Relaxed structures from a DFT study of these cases:
- F in place of one Ti atom 0.2 Å below the Si/Ti-terminated Ti5Si3(0001) surface
- F in place of one Ti atom 1.1 Å below the Si/Ti-terminated Ti5Si3(0001) surface
- F in place of one Ti atom 3.8 Å below the Si/Ti-terminated Ti5Si3(0001) surface
- F in place of one Ti atom 5.1 Å below the Si/Ti-terminated Ti5Si3(0001) surface

They can include metastable forms, forms that only their symmetry keeps from distorting, and reference structures, such as a clean host or a free molecule. Many lattices were held, and may come from another functional. Learned potentials proposed many of the starting structures, and made any amorphous part.

A slab (1 F, 18 Si and 27 Ti atoms), relaxed in rev-vdW-DF2 with the first 16 atoms held:
46
Lattice="7.4436 0 0 -3.7218 6.4463 0 0 0 26.3" pbc="T T F"
Si 2.915 0 5.5
Ti 5.585 0 5.5
Ti 0.929 1.609 5.5
Si -1.458 2.524 5.5
Si 2.264 3.922 5.5
Ti -2.793 4.837 5.5
Ti 3.722 2.149 6.776
Ti 0 4.298 6.776
Ti 1.858 0 8.052
Si 4.529 0 8.052
Ti -0.929 1.609 8.052
Si 1.458 2.524 8.052
Si -2.264 3.922 8.052
Ti 2.793 4.837 8.052
Ti 3.722 2.149 9.328
Ti 0 4.298 9.328
Si 2.918 0 10.584
Ti 5.597 0 10.623
Ti 0.921 1.6 10.598
Si -1.462 2.531 10.609
Si 2.26 3.915 10.61
Ti 4.643 4.846 10.597
Ti 3.721 2.139 11.876
Ti 0 4.307 11.876
Ti 1.833 0 13.097
Si 1.455 2.524 13.137
Si 5.177 3.923 13.137
Si 4.5 0 13.206
Ti 6.508 1.601 13.168
Ti 2.786 4.846 13.168
Ti 3.728 2.193 14.447
Ti 0.006 4.254 14.447
Si 2.926 0 15.567
Ti 0.891 1.594 15.642
Ti 4.612 4.853 15.642
Ti 5.637 0 15.67
Si 5.943 2.568 15.84
Si 2.221 3.879 15.84
Ti 3.663 1.949 17.136
Ti -0.058 4.498 17.135
Si 1.538 2.818 18.049
Si 5.26 3.629 18.048
Ti -0.702 1.453 18.138
Ti 3.019 4.994 18.138
Si 4.733 0 18.244
F 0.184 0 19.203

A slab (1 F, 18 Si and 27 Ti atoms), relaxed in rev-vdW-DF2 with the first 16 atoms held:
46
Lattice="7.4436 0 0 -3.7218 6.4463 0 0 0 26.3" pbc="T T F"
Si 2.915 0 5.5
Ti 5.585 0 5.5
Ti 0.929 1.609 5.5
Si -1.458 2.524 5.5
Si 2.264 3.922 5.5
Ti -2.793 4.837 5.5
Ti 3.722 2.149 6.776
Ti 0 4.298 6.776
Ti 1.858 0 8.052
Si 4.529 0 8.052
Ti -0.929 1.609 8.052
Si 1.458 2.524 8.052
Si -2.264 3.922 8.052
Ti 2.793 4.837 8.052
Ti 3.722 2.149 9.328
Ti 0 4.298 9.328
Ti 5.6 0.002 10.604
Ti 0.923 1.595 10.604
Si -1.454 2.534 10.603
Si 2.254 3.92 10.603
Ti 4.642 4.849 10.604
Si -0.8 6.438 10.603
Ti 3.722 2.149 11.856
Ti 0 4.297 11.9
Ti 1.825 0.011 13.133
Ti 6.521 1.575 13.132
Ti 2.819 4.86 13.133
Si 1.44 2.569 13.173
Si -2.216 3.915 13.172
Si 0.777 6.408 13.173
Ti 3.722 2.148 14.347
Ti 0.001 4.297 14.668
Si 2.925 0.086 15.568
Si 5.908 2.49 15.568
Si 2.334 3.87 15.568
Ti 0.913 1.64 15.669
Ti -2.756 4.836 15.668
Ti 1.845 6.416 15.668
Ti 3.723 2.148 17.104
Ti -0.936 2.792 17.986
Ti 1.774 4.238 17.987
Ti -0.833 5.862 17.986
Si 5.334 0.455 18.203
Si 1.452 1.601 18.204
Si 4.385 4.389 18.203
F 0.002 4.297 19.11

A slab (1 F, 18 Si and 27 Ti atoms), relaxed in rev-vdW-DF2 with the first 16 atoms held:
46
Lattice="7.4436 0 0 -3.7218 6.4463 0 0 0 26.3" pbc="T T F"
Si 2.915 0 5.5
Ti 5.585 0 5.5
Ti 0.929 1.609 5.5
Si -1.458 2.524 5.5
Si 2.264 3.922 5.5
Ti -2.793 4.837 5.5
Ti 3.722 2.149 6.776
Ti 0 4.298 6.776
Ti 1.858 0 8.052
Si 4.529 0 8.052
Ti -0.929 1.609 8.052
Si 1.458 2.524 8.052
Si -2.264 3.922 8.052
Ti 2.793 4.837 8.052
Ti 3.722 2.149 9.328
Ti 0 4.298 9.328
Ti 5.598 0.002 10.605
Ti 0.925 1.597 10.605
Si -1.457 2.535 10.603
Si 2.255 3.917 10.603
Ti 4.643 4.847 10.605
Si -0.798 6.441 10.603
Ti 3.722 2.149 11.869
Ti 0 4.298 11.897
Ti 1.851 0.004 13.144
Ti 6.515 1.601 13.144
Si 1.452 2.535 13.148
Si -2.252 3.922 13.148
Ti 2.8 4.842 13.144
Si 0.801 6.436 13.149
Ti 3.722 2.149 14.421
Ti 0 4.297 14.544
Ti 5.652 0.019 15.617
Ti 0.913 1.542 15.617
Ti 4.601 4.885 15.616
Si 2.976 0.02 15.746
Si 5.939 2.567 15.747
Si 2.251 3.859 15.746
Ti 3.722 2.149 17.133
Ti 1.718 0.111 18.049
Ti 6.489 1.433 18.05
Si 1.323 2.824 17.956
Si -1.937 3.888 17.955
Ti 2.958 4.902 18.05
Si 0.614 6.18 17.955
F 0 -0.001 19.233

A slab (1 F, 18 Si and 27 Ti atoms), relaxed in rev-vdW-DF2 with the first 16 atoms held:
46
Lattice="7.4436 0 0 -3.7218 6.4463 0 0 0 26.3" pbc="T T F"
Si 2.915 0 5.5
Ti 5.585 0 5.5
Ti 0.929 1.609 5.5
Si -1.458 2.524 5.5
Si 2.264 3.922 5.5
Ti -2.793 4.837 5.5
Ti 3.722 2.149 6.776
Ti 0 4.298 6.776
Ti 1.858 0 8.052
Si 4.529 0 8.052
Ti -0.929 1.609 8.052
Si 1.458 2.524 8.052
Si -2.264 3.922 8.052
Ti 2.793 4.837 8.052
Ti 3.722 2.149 9.328
Ti 0 4.298 9.328
Ti 5.62 0.035 10.577
Ti 0.932 1.604 10.617
Si 2.234 3.934 10.611
Ti 4.63 4.864 10.561
Si -0.797 6.41 10.579
Si -1.446 2.579 10.653
Ti 3.651 2.069 11.817
Ti 0.031 4.386 12.081
Si 5.094 3.787 12.903
Ti 1.875 0.083 13.108
Si 4.702 0.11 13.148
Ti -0.828 1.664 13.149
Ti 2.883 4.92 13.093
Si 1.519 2.627 13.239
F -0.893 4.937 14.089
Ti 3.836 2.186 14.419
Ti 5.787 0.07 15.627
Si 2.356 3.971 15.555
Ti -2.628 4.884 15.577
Ti 1.04 1.596 15.728
Si -1.347 2.591 15.683
Si 3.185 0.184 15.858
Ti 0.191 4.334 17.001
Ti 3.803 2.341 17.172
Ti 2.964 4.994 17.937
Ti 1.983 0.123 18.093
Si 4.649 0.095 18.148
Ti -0.836 1.727 18.088
Si -2.104 4.078 18.195
Si 1.532 2.604 18.338

A slab (1 F, 18 Si and 27 Ti atoms), relaxed in rev-vdW-DF2 with the first 16 atoms held:
46
Lattice="7.4436 0 0 -3.7218 6.4463 0 0 0 26.3" pbc="T T F"
Si 2.915 0 5.5
Ti 5.585 0 5.5
Ti 0.929 1.609 5.5
Si -1.458 2.524 5.5
Si 2.264 3.922 5.5
Ti -2.793 4.837 5.5
Ti 3.722 2.149 6.776
Ti 0 4.298 6.776
Ti 1.858 0 8.052
Si 4.529 0 8.052
Ti -0.929 1.609 8.052
Si 1.458 2.524 8.052
Si -2.264 3.922 8.052
Ti 2.793 4.837 8.052
Ti 3.722 2.149 9.328
Ti 0 4.298 9.328
Ti 5.62 0.005 10.554
Ti 0.935 1.577 10.581
Si -1.441 2.531 10.589
Si 2.234 3.922 10.614
Ti 4.636 4.844 10.617
Si -0.778 6.422 10.642
Ti 3.726 2.193 11.841
Ti -0.022 4.244 12.009
Si 4.476 0.044 13.004
Ti 6.522 1.53 13.114
Si 1.458 2.45 13.139
Ti -1.872 6.401 13.15
Si 5.194 3.882 13.229
Ti 2.765 4.78 13.184
Ti 3.72 2.096 14.413
F 0.991 4.689 14.887
Si 2.871 0.019 15.632
Ti 0.874 1.489 15.647
Si -1.46 2.541 15.603
Ti 4.63 4.841 15.689
Ti 1.906 6.44 15.694
Si 2.423 3.632 15.876
Ti 0.049 4.299 16.907
Ti 3.881 1.968 17.198
Ti -0.847 1.522 17.985
Ti -1.787 6.405 18.042
Si 1.513 2.496 18.122
Ti 2.902 4.731 18.082
Si -2.147 3.88 18.22
Si 0.939 6.292 18.31

A slab (1 F, 18 Si and 27 Ti atoms), relaxed in rev-vdW-DF2 with the first 16 atoms held:
46
Lattice="7.4436 0 0 -3.7218 6.4463 0 0 0 26.3" pbc="T T F"
Si 2.915 0 5.5
Ti 5.585 0 5.5
Ti 0.929 1.609 5.5
Si -1.458 2.524 5.5
Si 2.264 3.922 5.5
Ti -2.793 4.837 5.5
Ti 3.722 2.149 6.776
Ti 0 4.298 6.776
Ti 1.858 0 8.052
Si 4.529 0 8.052
Ti -0.929 1.609 8.052
Si 1.458 2.524 8.052
Si -2.264 3.922 8.052
Ti 2.793 4.837 8.052
Ti 3.722 2.149 9.328
Ti 0 4.298 9.328
Si 2.934 0 10.609
Ti 5.597 0 10.614
Ti 0.913 1.582 10.586
Si 5.979 2.531 10.602
Si 2.258 3.915 10.602
Ti -2.809 4.865 10.586
Ti 3.739 2.166 11.885
Ti 0.017 4.28 11.885
Si 4.484 0 13.123
Ti 6.513 1.598 13.142
Ti 2.792 4.848 13.143
Si 1.501 2.519 13.176
Si -2.221 3.927 13.177
F 7.41 0 14.517
Ti 3.746 2.13 14.462
Ti 0.024 4.316 14.462
Ti 5.602 0 15.72
Si -1.471 2.578 15.736
Si 2.251 3.867 15.737
Si 3.003 0 15.817
Ti 0.935 1.579 15.764
Ti -2.786 4.866 15.765
Ti 3.75 2.178 17.193
Ti 0.027 4.268 17.193
Ti -0.899 1.597 18.097
Ti 2.823 4.849 18.097
Ti 1.913 -0.001 18.174
Si 4.575 -0.001 18.268
Si 1.472 2.49 18.323
Si -2.25 3.955 18.325

A slab (1 F, 18 Si and 27 Ti atoms), relaxed in rev-vdW-DF2 with the first 16 atoms held:
46
Lattice="7.4436 0 0 -3.7218 6.4463 0 0 0 26.3" pbc="T T F"
Si 2.915 0 5.5
Ti 5.585 0 5.5
Ti 0.929 1.609 5.5
Si -1.458 2.524 5.5
Si 2.264 3.922 5.5
Ti -2.793 4.837 5.5
Ti 3.722 2.149 6.776
Ti 0 4.298 6.776
Ti 1.858 0 8.052
Si 4.529 0 8.052
Ti -0.929 1.609 8.052
Si 1.458 2.524 8.052
Si -2.264 3.922 8.052
Ti 2.793 4.837 8.052
Ti 3.722 2.149 9.328
Ti 0 4.298 9.328
Si 2.953 0 10.593
Ti 5.574 0 10.593
Ti 0.921 1.59 10.582
Si 5.965 2.554 10.586
Si 2.244 3.893 10.586
Ti -2.801 4.856 10.582
F 7.394 0 11.84
Ti 3.738 2.168 11.887
Ti 0.016 4.279 11.887
Si 4.469 0 13.158
Ti 6.504 1.593 13.209
Si 1.49 2.523 13.207
Si -2.232 3.924 13.208
Ti 2.782 4.854 13.209
Ti 3.721 2.125 14.47
Ti -0.001 4.322 14.469
Ti 5.615 0 15.678
Si 5.969 2.552 15.719
Si 2.247 3.895 15.719
Si 2.979 0 15.823
Ti 0.908 1.565 15.761
Ti -2.814 4.881 15.762
Ti 3.732 2.198 17.192
Ti 0.009 4.249 17.192
Ti 6.512 1.611 18.106
Ti 2.789 4.835 18.106
Ti 1.911 0 18.188
Si 4.552 0 18.239
Si 1.446 2.479 18.342
Si -2.276 3.967 18.343
